Relaxed structures from a DFT study of Al substituting for Ni at the (011) twin boundary in MnP-type NiSi

They can include metastable forms and reference structures, such as a clean host or a free molecule. Learned potentials proposed many of the starting structures, and made any amorphous part.

A periodic cell (AlNi79Si80), relaxed in r2SCAN with the first 24 atoms held:
160
Lattice="5.111 6.4961 0 -5.111 6.4961 0 0 0 28.746" pbc="T T T"
Ni 1.278 2.086 0
Ni -1.278 2.733 0
Ni -1.278 5.334 0
Ni 3.833 5.334 0
Ni -3.833 5.981 0
Ni 1.278 5.981 0
Ni 1.278 8.582 0
Ni -1.278 9.229 0
Si -0.401 0.762 0.951
Si 0.401 4.01 0.951
Si -0.401 7.258 0.951
Si 0.401 10.507 0.951
Si -2.846 5.54 1.96
Si 2.265 5.54 1.96
Si -2.265 8.788 1.96
Si 2.846 8.788 1.96
Si -0.291 2.292 26.787
Si 0.291 5.54 26.787
Si -0.291 8.788 26.787
Si 0.291 12.036 26.787
Si -2.956 4.011 27.796
Si 2.155 4.01 27.796
Si -2.155 7.258 27.796
Si 2.956 7.258 27.796
Ni -1.218 4.21 2.678
Ni -3.894 7.461 2.68
Ni 1.217 7.461 2.681
Ni -1.219 10.707 2.679
Ni 1.315 3.664 3.067
Ni -1.318 6.911 3.065
Ni 3.794 6.91 3.065
Ni 1.315 10.159 3.066
Si -0.348 2.343 3.833
Si 0.342 5.593 3.829
Si -0.349 8.84 3.832
Si 0.344 12.088 3.829
Si -2.186 3.986 4.778
Si 2.925 3.985 4.78
Si -2.927 7.235 4.78
Si 2.185 7.233 4.78
Ni 1.238 2.687 5.575
Ni -1.245 5.937 5.575
Ni 3.869 5.936 5.573
Ni 1.238 9.183 5.571
Ni -1.318 2.1 5.911
Ni -3.796 5.347 5.906
Ni 1.312 5.346 5.903
Ni -1.319 8.597 5.911
Si 0.363 0.8 6.686
Si -0.372 4.05 6.685
Si 0.361 7.296 6.683
Si -0.369 10.546 6.682
Si 2.913 5.68 7.645
Si -2.918 8.929 7.649
Si 2.195 8.93 7.642
Si -2.198 5.687 7.651
Ni 1.231 4.378 8.405
Ni -1.242 7.631 8.429
Ni 3.868 7.628 8.419
Ni 1.236 10.875 8.41
Ni -1.324 3.8 8.767
Ni -3.799 7.048 8.772
Ni 1.312 7.042 8.761
Ni -1.317 10.295 8.763
Si -0.364 5.743 9.547
Si 0.38 8.996 9.545
Si -0.358 12.24 9.548
Si 0.361 2.501 9.558
Si 2.169 4.13 10.49
Si -2.933 4.157 10.503
Si -2.221 7.385 10.51
Si 2.878 7.393 10.492
Ni -1.237 9.324 11.223
Ni -1.259 2.841 11.268
Ni -3.882 6.089 11.338
Ni 1.231 6.066 11.304
Ni -1.341 5.505 11.627
Ni 3.752 5.482 11.604
Ni 1.315 2.279 11.689
Ni 1.324 8.775 11.664
Si -0.415 0.941 12.285
Si 0.286 4.206 12.407
Si -0.312 7.435 12.389
Si 0.265 10.683 12.409
Si -2.049 9.1 13.312
Si -2.918 5.622 13.39
Si 2.176 5.772 13.42
Si 2.961 8.985 13.401
Ni -1.251 4.434 14.35
Ni 1.277 3.732 14.373
Ni -1.341 7.102 14.36
Ni 3.895 7.102 14.387
Al -3.834 7.724 14.375
Ni 1.277 7.656 14.373
Ni 1.277 10.219 14.374
Ni -1.305 10.931 14.395
Si 0.377 5.772 15.326
Si -0.407 8.986 15.345
Si -0.509 2.604 15.435
Si 0.36 12.117 15.357
Si -2.821 4.188 16.337
Si 2.268 4.206 16.338
Si 2.866 7.435 16.358
Si -2.141 7.439 16.462
Ni 1.239 2.28 17.056
Ni -1.197 5.483 17.144
Ni 3.894 5.505 17.121
Ni 1.23 8.777 17.081
Ni -3.786 6.09 17.409
Ni 1.323 6.067 17.442
Ni -1.32 2.828 17.524
Ni -1.298 9.337 17.479
Si -0.335 0.89 18.237
Si 0.377 10.654 18.243
Si 0.385 4.131 18.257
Si -0.323 7.394 18.255
Si -2.198 5.745 19.2
Si 2.918 5.743 19.201
Si -2.917 8.997 19.188
Si 2.175 8.996 19.201
Ni -1.24 3.799 19.984
Ni -3.868 7.048 19.974
Ni 1.242 7.043 19.986
Ni -1.232 10.297 19.98
Ni 1.324 4.378 20.341
Ni -1.314 7.629 20.328
Ni 3.796 7.632 20.318
Ni 1.319 10.875 20.336
Si 0.362 2.434 21.098
Si -0.359 5.68 21.102
Si 0.36 8.93 21.105
Si -0.358 12.183 21.096
Si -2.187 4.05 22.065
Si 2.927 4.05 22.062
Si -2.919 7.295 22.06
Si 2.194 7.296 22.064
Ni -1.237 2.101 22.835
Ni -3.871 5.347 22.842
Ni 1.243 5.346 22.844
Ni -1.238 8.596 22.836
Ni 1.316 2.687 23.172
Ni -1.314 5.936 23.174
Ni 3.8 5.937 23.172
Ni 1.316 9.183 23.176
Si 0.371 0.739 23.967
Si -0.369 3.985 23.967
Si 0.37 7.233 23.968
Si -0.369 10.482 23.969
Si -2.9 5.592 24.918
Si 2.213 5.592 24.918
Si -2.208 8.839 24.914
Si 2.904 8.84 24.915
Ni 1.24 3.664 25.68
Ni -1.238 6.91 25.682
Ni 3.874 6.911 25.682
Ni 1.241 10.159 25.681
Ni -1.337 4.211 26.068
Ni -3.773 7.461 26.067
Ni 1.338 7.461 26.066
Ni -1.337 10.707 26.068

A periodic cell (AlNi79Si80), relaxed in r2SCAN with the first 24 atoms held:
160
Lattice="5.111 6.4961 0 -5.111 6.4961 0 0 0 28.746" pbc="T T T"
Ni 1.278 2.086 0
Ni -1.278 2.733 0
Ni -1.278 5.334 0
Ni 3.833 5.334 0
Ni -3.833 5.981 0
Ni 1.278 5.981 0
Ni 1.278 8.582 0
Ni -1.278 9.229 0
Si -0.401 0.762 0.951
Si 0.401 4.01 0.951
Si -0.401 7.258 0.951
Si 0.401 10.507 0.951
Si -2.846 5.54 1.96
Si 2.265 5.54 1.96
Si -2.265 8.788 1.96
Si 2.846 8.788 1.96
Si -0.291 2.292 26.787
Si 0.291 5.54 26.787
Si -0.291 8.788 26.787
Si 0.291 12.036 26.787
Si -2.956 4.011 27.796
Si 2.155 4.01 27.796
Si -2.155 7.258 27.796
Si 2.956 7.258 27.796
Ni -1.217 4.21 2.676
Ni -3.891 7.459 2.681
Ni 1.218 7.459 2.677
Ni -1.217 10.707 2.68
Ni 1.319 3.663 3.066
Ni -1.315 6.908 3.064
Ni 3.796 6.909 3.065
Ni 1.317 10.158 3.065
Si -0.34 2.342 3.825
Si 0.345 5.589 3.826
Si -0.344 8.836 3.826
Si 0.349 12.087 3.828
Si -2.184 3.974 4.775
Si 2.931 3.976 4.778
Si -2.921 7.226 4.778
Si 2.184 7.223 4.777
Ni 1.25 2.682 5.58
Ni -1.238 5.926 5.573
Ni 3.873 5.924 5.562
Ni 1.238 9.174 5.571
Ni -1.312 2.085 5.89
Ni -3.787 5.336 5.904
Ni 1.313 5.338 5.901
Ni -1.311 8.583 5.904
Si 0.378 0.788 6.672
Si -0.38 4.035 6.671
Si 0.364 7.286 6.688
Si -0.363 10.537 6.692
Si 2.913 5.673 7.631
Si -2.885 8.921 7.647
Si 2.197 8.92 7.635
Si -2.179 5.672 7.653
Ni 1.227 4.362 8.372
Ni -1.229 7.608 8.447
Ni 3.887 7.631 8.368
Ni 1.255 10.863 8.414
Ni -1.314 3.788 8.769
Ni -3.764 7.045 8.765
Ni 1.317 7.028 8.769
Ni -1.308 10.309 8.792
Si 0.351 2.474 9.544
Si 0.365 8.985 9.545
Si -0.34 12.272 9.48
Si -0.344 5.718 9.599
Si 2.125 4.047 10.429
Si 2.932 7.424 10.439
Si -2.891 4.127 10.509
Si -2.189 7.351 10.541
Ni -1.226 2.822 11.318
Ni -3.902 6.023 11.336
Ni -1.239 9.323 11.32
Ni 1.321 6.012 11.35
Ni 1.366 2.26 11.64
Ni 1.367 8.677 11.598
Ni -1.326 5.508 11.698
Al 3.732 5.442 11.802
Si 0.3 4.167 12.442
Si -0.277 7.42 12.42
Si 0.458 10.546 12.427
Si -0.227 1.044 12.501
Si -2.17 8.98 13.439
Si 2.907 8.978 13.435
Si -2.968 5.729 13.461
Si 2.031 5.746 13.604
Ni 1.255 3.75 14.436
Ni -1.291 4.4 14.392
Ni -1.292 7.031 14.379
Ni 3.81 7.002 14.381
Ni -3.842 7.654 14.433
Ni -1.313 10.902 14.42
Ni 1.258 7.671 14.488
Ni 1.272 10.27 14.457
Si -0.429 2.474 15.358
Si 0.327 5.731 15.411
Si -0.428 8.986 15.366
Si 0.374 12.226 15.37
Si -2.853 4.203 16.396
Si 2.255 4.202 16.385
Si -2.258 7.436 16.372
Si 2.854 7.442 16.373
Ni 1.211 2.274 17.088
Ni -1.233 5.513 17.149
Ni 3.885 5.519 17.123
Ni 1.21 8.767 17.096
Ni -1.323 2.822 17.483
Ni -3.804 6.083 17.481
Ni 1.306 6.077 17.488
Ni -1.324 9.32 17.482
Si -0.355 0.898 18.255
Si 0.35 4.135 18.254
Si -0.356 7.397 18.261
Si 0.346 10.638 18.252
Si 2.913 5.749 19.209
Si -2.203 5.753 19.222
Si -2.933 8.993 19.194
Si 2.178 8.994 19.196
Ni -1.249 3.798 19.991
Ni -3.883 7.049 19.996
Ni 1.233 7.047 19.995
Ni -1.249 10.293 19.99
Ni 1.31 4.381 20.336
Ni -1.327 7.637 20.338
Ni 3.785 7.635 20.334
Ni 1.308 10.877 20.336
Si 0.355 2.437 21.104
Si -0.368 5.686 21.105
Si 0.357 8.931 21.104
Si -0.37 12.181 21.103
Si -2.196 4.054 22.069
Si 2.916 4.054 22.069
Si -2.925 7.302 22.072
Si 2.187 7.302 22.07
Ni -1.243 2.107 22.84
Ni -3.878 5.353 22.842
Ni 1.234 5.353 22.843
Ni -1.243 8.602 22.841
Ni 1.31 2.694 23.177
Ni -1.319 5.94 23.18
Ni 3.792 5.941 23.178
Ni 1.31 9.19 23.177
Si 0.365 0.744 23.97
Si -0.374 3.99 23.971
Si 0.366 7.239 23.971
Si -0.374 10.487 23.971
Si -2.904 5.593 24.919
Si 2.208 5.593 24.919
Si -2.211 8.841 24.918
Si 2.9 8.841 24.918
Ni 1.238 3.664 25.682
Ni -1.241 6.912 25.684
Ni 3.87 6.912 25.684
Ni 1.238 10.16 25.683
Ni -1.339 4.213 26.071
Ni -3.774 7.461 26.07
Ni 1.337 7.461 26.07
Ni -1.339 10.709 26.071

A periodic cell (AlNi79Si80), relaxed in r2SCAN with the first 24 atoms held:
160
Lattice="5.111 6.4961 0 -5.111 6.4961 0 0 0 28.746" pbc="T T T"
Ni 1.278 2.086 0
Ni -1.278 2.733 0
Ni -1.278 5.334 0
Ni 3.833 5.334 0
Ni -3.833 5.981 0
Ni 1.278 5.981 0
Ni 1.278 8.582 0
Ni -1.278 9.229 0
Si -0.401 0.762 0.951
Si 0.401 4.01 0.951
Si -0.401 7.258 0.951
Si 0.401 10.507 0.951
Si -2.846 5.54 1.96
Si 2.265 5.54 1.96
Si -2.265 8.788 1.96
Si 2.846 8.788 1.96
Si -0.291 2.292 26.787
Si 0.291 5.54 26.787
Si -0.291 8.788 26.787
Si 0.291 12.036 26.787
Si -2.956 4.011 27.796
Si 2.155 4.01 27.796
Si -2.155 7.258 27.796
Si 2.956 7.258 27.796
Ni -1.219 4.211 2.677
Ni -3.895 7.46 2.677
Ni 1.216 7.46 2.677
Ni -1.22 10.708 2.681
Ni 1.314 3.663 3.064
Ni -1.319 6.911 3.065
Ni 3.792 6.911 3.066
Ni 1.313 10.159 3.064
Si -0.349 2.344 3.83
Si 0.342 5.592 3.829
Si -0.35 8.839 3.833
Si 0.343 12.089 3.83
Si -2.193 3.989 4.777
Si 2.918 3.988 4.779
Si -2.929 7.237 4.778
Si 2.178 7.235 4.777
Ni 1.234 2.689 5.572
Ni -1.247 5.939 5.571
Ni 3.862 5.939 5.57
Ni 1.234 9.185 5.572
Ni -1.326 2.101 5.906
Ni -3.8 5.352 5.907
Ni 1.308 5.351 5.907
Ni -1.324 8.6 5.913
Si 0.355 0.801 6.681
Si -0.376 4.05 6.675
Si 0.354 7.298 6.686
Si -0.37 10.549 6.679
Si -2.198 5.685 7.646
Si 2.902 5.678 7.643
Si -2.932 8.924 7.649
Si 2.185 8.93 7.644
Ni 1.217 4.377 8.411
Ni -1.249 7.627 8.427
Ni 3.857 7.623 8.416
Ni 1.232 10.884 8.416
Ni -1.332 10.29 8.747
Ni -1.327 3.794 8.755
Ni -3.813 7.041 8.763
Ni 1.302 7.041 8.766
Si 0.342 2.493 9.548
Si 0.368 9.004 9.527
Si -0.393 12.235 9.544
Si -0.377 5.736 9.567
Si -2.9 4.142 10.496
Si 2.162 4.146 10.488
Si -2.232 7.373 10.498
Si 2.896 7.384 10.505
Ni -1.266 9.34 11.208
Ni -1.25 2.815 11.298
Ni -3.904 6.058 11.257
Ni 1.23 6.068 11.306
Ni 1.305 2.259 11.638
Ni 3.748 5.505 11.642
Ni 1.348 8.778 11.632
Ni -1.35 5.513 11.68
Si -0.33 7.507 12.258
Si -0.321 0.926 12.39
Si 0.286 4.181 12.422
Si 0.245 10.65 12.384
Si -3.07 5.585 13.331
Si -2.174 9.032 13.315
Si 2.149 5.711 13.421
Si 2.936 8.93 13.426
Ni -3.792 7.581 14.291
Ni 1.29 3.706 14.385
Ni -1.279 4.388 14.372
Al -1.279 6.876 14.373
Ni 3.832 6.994 14.374
Ni 1.264 10.202 14.362
Ni -1.278 10.872 14.373
Ni 1.234 7.581 14.455
Si -0.383 2.434 15.32
Si 0.404 12.208 15.326
Si 0.512 5.586 15.415
Si -0.383 9.032 15.431
Si -2.842 4.182 16.325
Si 2.309 4.155 16.363
Si 2.875 7.423 16.357
Si -2.227 7.508 16.488
Ni 1.206 2.283 17.114
Ni -1.207 5.514 17.067
Ni 3.917 5.506 17.105
Ni 1.249 8.756 17.108
Ni -1.307 2.816 17.448
Ni -3.787 6.069 17.44
Ni 1.346 6.058 17.49
Ni -1.291 9.34 17.539
Si -0.342 0.889 18.242
Si -0.325 7.374 18.249
Si 0.343 4.143 18.251
Si 0.392 10.643 18.258
Si -2.18 5.737 19.18
Si 2.947 5.739 19.203
Si -2.925 9.004 19.218
Si 2.213 8.989 19.199
Ni -1.23 3.794 19.992
Ni -3.858 7.041 19.981
Ni 1.256 7.041 19.983
Ni -1.224 10.291 20
Ni 1.322 4.388 20.33
Ni -1.307 7.627 20.32
Ni 3.808 7.623 20.331
Ni 1.337 10.873 20.336
Si 0.369 2.435 21.102
Si -0.358 5.685 21.101
Si 0.376 8.925 21.098
Si -0.347 12.174 21.104
Si -2.181 4.05 22.072
Si 2.925 4.053 22.068
Si -2.91 7.298 22.061
Si 2.2 7.298 22.066
Ni -1.23 2.101 22.841
Ni -3.864 5.351 22.841
Ni 1.244 5.352 22.84
Ni -1.232 8.6 22.834
Ni 1.321 2.688 23.175
Ni -1.309 5.939 23.176
Ni 3.804 5.939 23.176
Ni 1.321 9.185 23.175
Si 0.377 0.74 23.97
Si -0.363 3.988 23.97
Si 0.373 7.237 23.969
Si -0.363 10.484 23.968
Si -2.898 5.592 24.919
Si 2.212 5.593 24.917
Si -2.206 8.839 24.914
Si 2.905 8.84 24.917
Ni 1.243 3.662 25.683
Ni -1.237 6.912 25.682
Ni 3.874 6.911 25.682
Ni 1.242 10.159 25.683
Ni -1.336 4.211 26.069
Ni -3.771 7.46 26.07
Ni 1.339 7.46 26.07
Ni -1.336 10.708 26.066

A periodic cell (AlNi79Si80), relaxed in r2SCAN with the first 24 atoms held:
160
Lattice="5.111 6.4961 0 -5.111 6.4961 0 0 0 28.746" pbc="T T T"
Ni 1.278 2.086 0
Ni -1.278 2.733 0
Ni -1.278 5.334 0
Ni 3.833 5.334 0
Ni -3.833 5.981 0
Ni 1.278 5.981 0
Ni 1.278 8.582 0
Ni -1.278 9.229 0
Si -0.401 0.762 0.951
Si 0.401 4.01 0.951
Si -0.401 7.258 0.951
Si 0.401 10.507 0.951
Si -2.846 5.54 1.96
Si 2.265 5.54 1.96
Si -2.265 8.788 1.96
Si 2.846 8.788 1.96
Si -0.291 2.292 26.787
Si 0.291 5.54 26.787
Si -0.291 8.788 26.787
Si 0.291 12.036 26.787
Si -2.956 4.011 27.796
Si 2.155 4.01 27.796
Si -2.155 7.258 27.796
Si 2.956 7.258 27.796
Ni -1.217 4.212 2.677
Ni -3.894 7.458 2.676
Ni 1.218 7.459 2.677
Ni -1.219 10.709 2.681
Ni 1.318 3.662 3.065
Ni -1.316 6.909 3.065
Ni 3.793 6.911 3.067
Ni 1.314 10.159 3.063
Si -0.346 2.343 3.828
Si 0.347 5.59 3.829
Si -0.349 8.839 3.83
Si 0.342 12.088 3.829
Si -2.183 3.98 4.774
Si 2.926 3.988 4.781
Si -2.922 7.232 4.772
Si 2.183 7.232 4.777
Ni 1.242 2.686 5.569
Ni -1.241 5.931 5.569
Ni 3.868 5.936 5.585
Ni 1.237 9.185 5.561
Ni -1.315 2.098 5.904
Ni -3.796 5.34 5.901
Ni 1.314 5.345 5.909
Ni -1.32 8.596 5.909
Si 0.384 0.801 6.669
Si -0.361 4.043 6.685
Si 0.367 7.3 6.681
Si -0.365 10.54 6.686
Si -2.22 5.683 7.626
Si 2.179 8.925 7.634
Si 2.9 5.67 7.656
Si -2.929 8.937 7.651
Ni 1.227 4.379 8.449
Ni -1.246 7.641 8.413
Ni 3.884 7.619 8.36
Ni 1.236 10.868 8.438
Ni -1.328 3.77 8.755
Ni -3.794 7.044 8.768
Ni 1.305 7.06 8.789
Ni -1.312 10.284 8.77
Si -0.458 5.74 9.443
Si 0.349 2.478 9.584
Si 0.369 9.004 9.581
Si -0.364 12.242 9.552
Si 3.026 7.51 10.437
Si 2.211 4.027 10.503
Si -2.9 4.172 10.534
Si -2.204 7.419 10.518
Ni -1.231 2.873 11.324
Ni -3.858 6.088 11.311
Al 1.224 6.147 11.295
Ni -1.221 9.344 11.328
Ni -1.251 5.585 11.643
Ni 3.73 5.567 11.615
Ni 1.339 2.255 11.71
Ni 1.334 8.784 11.682
Si -0.304 0.944 12.43
Si 0.278 10.741 12.425
Si -0.376 7.575 12.512
Si 0.239 4.127 12.55
Si -2.934 5.727 13.426
Si 2.954 8.978 13.443
Si -2.17 8.992 13.486
Si 2.199 5.647 13.578
Ni -1.284 6.986 14.433
Ni 3.843 7.009 14.405
Ni -3.833 7.639 14.402
Ni 1.283 7.632 14.387
Ni 1.278 10.266 14.373
Ni 1.279 3.721 14.482
Ni -1.281 4.386 14.462
Ni -1.261 10.873 14.514
Si -0.412 2.449 15.377
Si 0.395 5.729 15.392
Si -0.36 8.943 15.378
Si 0.415 12.221 15.356
Si -2.869 4.174 16.369
Si 2.262 4.208 16.419
Si -2.268 7.445 16.375
Si 2.845 7.423 16.371
Ni 1.216 2.277 17.096
Ni -1.233 5.511 17.1
Ni 3.911 5.513 17.12
Ni 1.225 8.744 17.134
Ni -1.324 2.817 17.48
Ni -3.792 6.066 17.474
Ni 1.316 6.069 17.506
Ni -1.304 9.316 17.479
Si -0.342 0.892 18.25
Si 0.338 4.137 18.256
Si -0.359 7.379 18.257
Si 0.362 10.629 18.258
Si -2.193 5.741 19.2
Si 2.931 5.747 19.21
Si -2.922 8.992 19.195
Si 2.192 8.991 19.217
Ni -1.239 3.795 19.996
Ni -3.869 7.043 19.993
Ni 1.241 7.04 19.995
Ni -1.24 10.292 19.991
Ni 1.317 4.381 20.331
Ni -1.321 7.627 20.333
Ni 3.798 7.63 20.333
Ni 1.319 10.876 20.34
Si 0.366 2.434 21.102
Si -0.364 5.682 21.103
Si 0.36 8.927 21.104
Si -0.36 12.178 21.105
Si -2.19 4.052 22.073
Si 2.921 4.053 22.068
Si -2.919 7.3 22.07
Si 2.195 7.3 22.069
Ni -1.236 2.104 22.842
Ni -3.872 5.352 22.842
Ni 1.24 5.353 22.839
Ni -1.238 8.599 22.841
Ni 1.316 2.692 23.176
Ni -1.314 5.939 23.178
Ni 3.798 5.939 23.179
Ni 1.315 9.187 23.178
Si 0.371 0.742 23.971
Si -0.368 3.989 23.971
Si 0.37 7.237 23.97
Si -0.37 10.484 23.971
Si -2.901 5.593 24.919
Si 2.21 5.592 24.918
Si -2.21 8.84 24.918
Si 2.902 8.841 24.918
Ni 1.24 3.663 25.683
Ni -1.239 6.912 25.683
Ni 3.872 6.912 25.683
Ni 1.24 10.159 25.683
Ni -1.337 4.213 26.07
Ni -3.773 7.46 26.071
Ni 1.338 7.46 26.07
Ni -1.338 10.709 26.07

A slab (AlNi79Si80), relaxed in r2SCAN with the first 24 atoms held:
160
Lattice="5.111 6.4961 0 -5.111 6.4961 0 0 0 40.47" pbc="T T F"
Si -0.293 2.347 19.711
Si 0.298 5.595 19.711
Si -0.293 8.843 19.711
Si 0.298 12.091 19.711
Si -2.95 4.055 20.719
Si 2.161 4.055 20.719
Si -2.156 7.303 20.719
Si 2.955 7.303 20.719
Ni 1.278 2.13 21.662
Ni -1.276 2.772 21.68
Ni -1.273 5.379 21.662
Ni 3.838 5.378 21.662
Ni -3.829 6.02 21.68
Ni 1.282 6.02 21.68
Ni 1.278 8.627 21.662
Ni -1.276 9.268 21.68
Si -0.399 0.802 22.62
Si 0.404 4.05 22.62
Si -0.399 7.298 22.62
Si 0.404 10.546 22.62
Si -2.842 5.568 23.636
Si 2.269 5.568 23.636
Si -2.263 8.816 23.636
Si 2.848 8.816 23.636
Al 0.542 1.347 6.214
Si -2.9 5.933 6.449
Si 2.135 5.679 6.524
Si -2.143 8.853 6.505
Si 3.046 8.902 6.49
Ni 1.257 3.653 7.236
Ni 1.34 10.296 7.193
Ni -1.156 7.02 7.306
Ni -1.329 4.4 7.426
Ni 3.782 6.97 7.399
Ni -1.35 10.86 7.494
Ni 1.382 7.618 7.554
Si 0.409 12.24 8.101
Si 0.369 5.657 8.236
Si -0.277 8.98 8.184
Si -0.368 2.514 8.364
Si -2.853 4.155 9.211
Si 2.224 4.178 9.228
Si -2.242 7.44 9.189
Si 2.86 7.474 9.341
Ni -1.234 5.499 10.02
Ni 3.893 5.528 9.97
Ni 1.25 2.271 10.061
Ni 1.212 8.775 10.072
Ni -3.787 6.087 10.264
Ni -1.295 9.349 10.308
Ni 1.296 6.068 10.368
Ni -1.325 2.837 10.456
Si -0.323 0.879 11.116
Si -0.386 7.399 11.116
Si 0.356 10.681 11.118
Si 0.361 4.148 11.155
Si -2.207 5.79 12.075
Si 2.922 5.795 12.065
Si -2.888 9.061 12.102
Si 2.168 9.065 12.137
Ni -1.241 3.857 12.9
Ni -3.86 7.107 12.871
Ni 1.238 7.103 12.879
Ni -1.227 10.364 12.887
Ni 1.327 4.458 13.217
Ni -1.315 7.685 13.213
Ni 3.805 7.693 13.189
Ni 1.313 10.947 13.228
Si 0.373 2.504 13.996
Si -0.366 5.745 13.999
Si 0.357 8.992 14.005
Si -0.361 12.256 13.996
Si -2.197 4.117 14.973
Si 2.92 4.115 14.965
Si -2.913 7.36 14.96
Si 2.202 7.364 14.954
Ni -1.234 2.169 15.734
Ni -3.875 5.42 15.744
Ni 1.243 5.42 15.734
Ni -1.238 8.663 15.745
Ni 1.318 2.749 16.085
Ni -1.313 6 16.086
Ni 3.799 6.002 16.082
Ni 1.316 9.246 16.086
Si 0.369 0.804 16.878
Si -0.361 4.052 16.874
Si 0.37 7.299 16.877
Si -0.365 10.548 16.878
Si -2.904 5.649 17.828
Si 2.21 5.647 17.823
Si -2.204 8.896 17.828
Si 2.908 8.896 17.823
Ni 1.242 3.717 18.6
Ni -1.237 6.965 18.6
Ni 3.873 6.965 18.6
Ni 1.243 10.213 18.601
Ni -1.333 4.269 18.977
Ni -3.773 7.518 18.981
Ni 1.339 7.517 18.98
Ni -1.334 10.767 18.981
Ni -1.215 4.238 24.355
Ni -3.89 7.486 24.354
Ni 1.221 7.486 24.355
Ni -1.215 10.735 24.355
Ni 1.318 3.692 24.743
Ni -1.312 6.94 24.744
Ni 3.799 6.94 24.744
Ni 1.318 10.188 24.743
Si -0.34 2.371 25.515
Si 0.346 5.619 25.516
Si -0.34 8.867 25.515
Si 0.346 12.115 25.515
Si -2.186 4.018 26.464
Si 2.925 4.018 26.464
Si -2.92 7.266 26.464
Si 2.192 7.266 26.464
Ni 1.244 2.715 27.267
Ni -1.238 5.963 27.267
Ni 3.873 5.963 27.267
Ni 1.243 9.212 27.267
Ni -1.315 2.133 27.596
Ni -3.79 5.381 27.596
Ni 1.321 5.381 27.596
Ni -1.315 8.629 27.596
Si 0.357 0.827 28.376
Si -0.351 4.075 28.376
Si 0.357 7.323 28.376
Si -0.351 10.571 28.376
Si -2.192 5.676 29.345
Si 2.919 5.676 29.345
Si -2.913 8.924 29.345
Si 2.198 8.924 29.345
Ni 1.252 4.367 30.131
Ni -1.246 7.615 30.131
Ni 3.865 7.615 30.131
Ni 1.252 10.863 30.13
Ni -1.32 3.786 30.438
Ni -3.785 7.034 30.439
Ni 1.326 7.034 30.439
Ni -1.32 10.282 30.439
Si 0.34 2.474 31.21
Si -0.334 5.722 31.209
Si 0.34 8.97 31.21
Si -0.334 12.218 31.209
Si -2.899 3.956 32.261
Si 2.213 3.956 32.262
Si -2.207 7.204 32.261
Si 2.904 7.203 32.261
Ni -1.206 2.644 32.952
Ni -3.9 5.892 32.953
Ni 1.211 5.892 32.953
Ni -1.206 9.14 32.952
Ni 1.279 2.009 33.189
Ni -1.272 5.257 33.188
Ni 3.839 5.257 33.188
Ni 1.279 8.505 33.189
Si -0.4 0.707 33.964
Si 0.406 3.955 33.965
Si -0.4 7.203 33.964
Si 0.406 10.451 33.965
